Relaxed structures from a DFT study of the gas-phase silylation MoOCl4 + Si2Cl6 → MoO(SiCl3)Cl3 + SiCl4

They can include metastable forms and fragments. Learned potentials proposed many of the starting structures.

A free molecule (6 Cl, 1 Mo, 1 O and 1 Si atoms, singlet), relaxed in ωB97X-D3(BJ):
9
pbc="F F F"
Mo 0.384 1.134 0.47
Cl 0.324 2.156 2.495
Cl -1.842 1.341 0.158
Cl 1.971 -0.338 1.11
Cl -1.149 -2.132 0.867
Si -0.31 -1.069 -0.649
Cl -1.641 -0.877 -2.173
Cl 1.215 -2.13 -1.473
O 1.047 1.915 -0.805
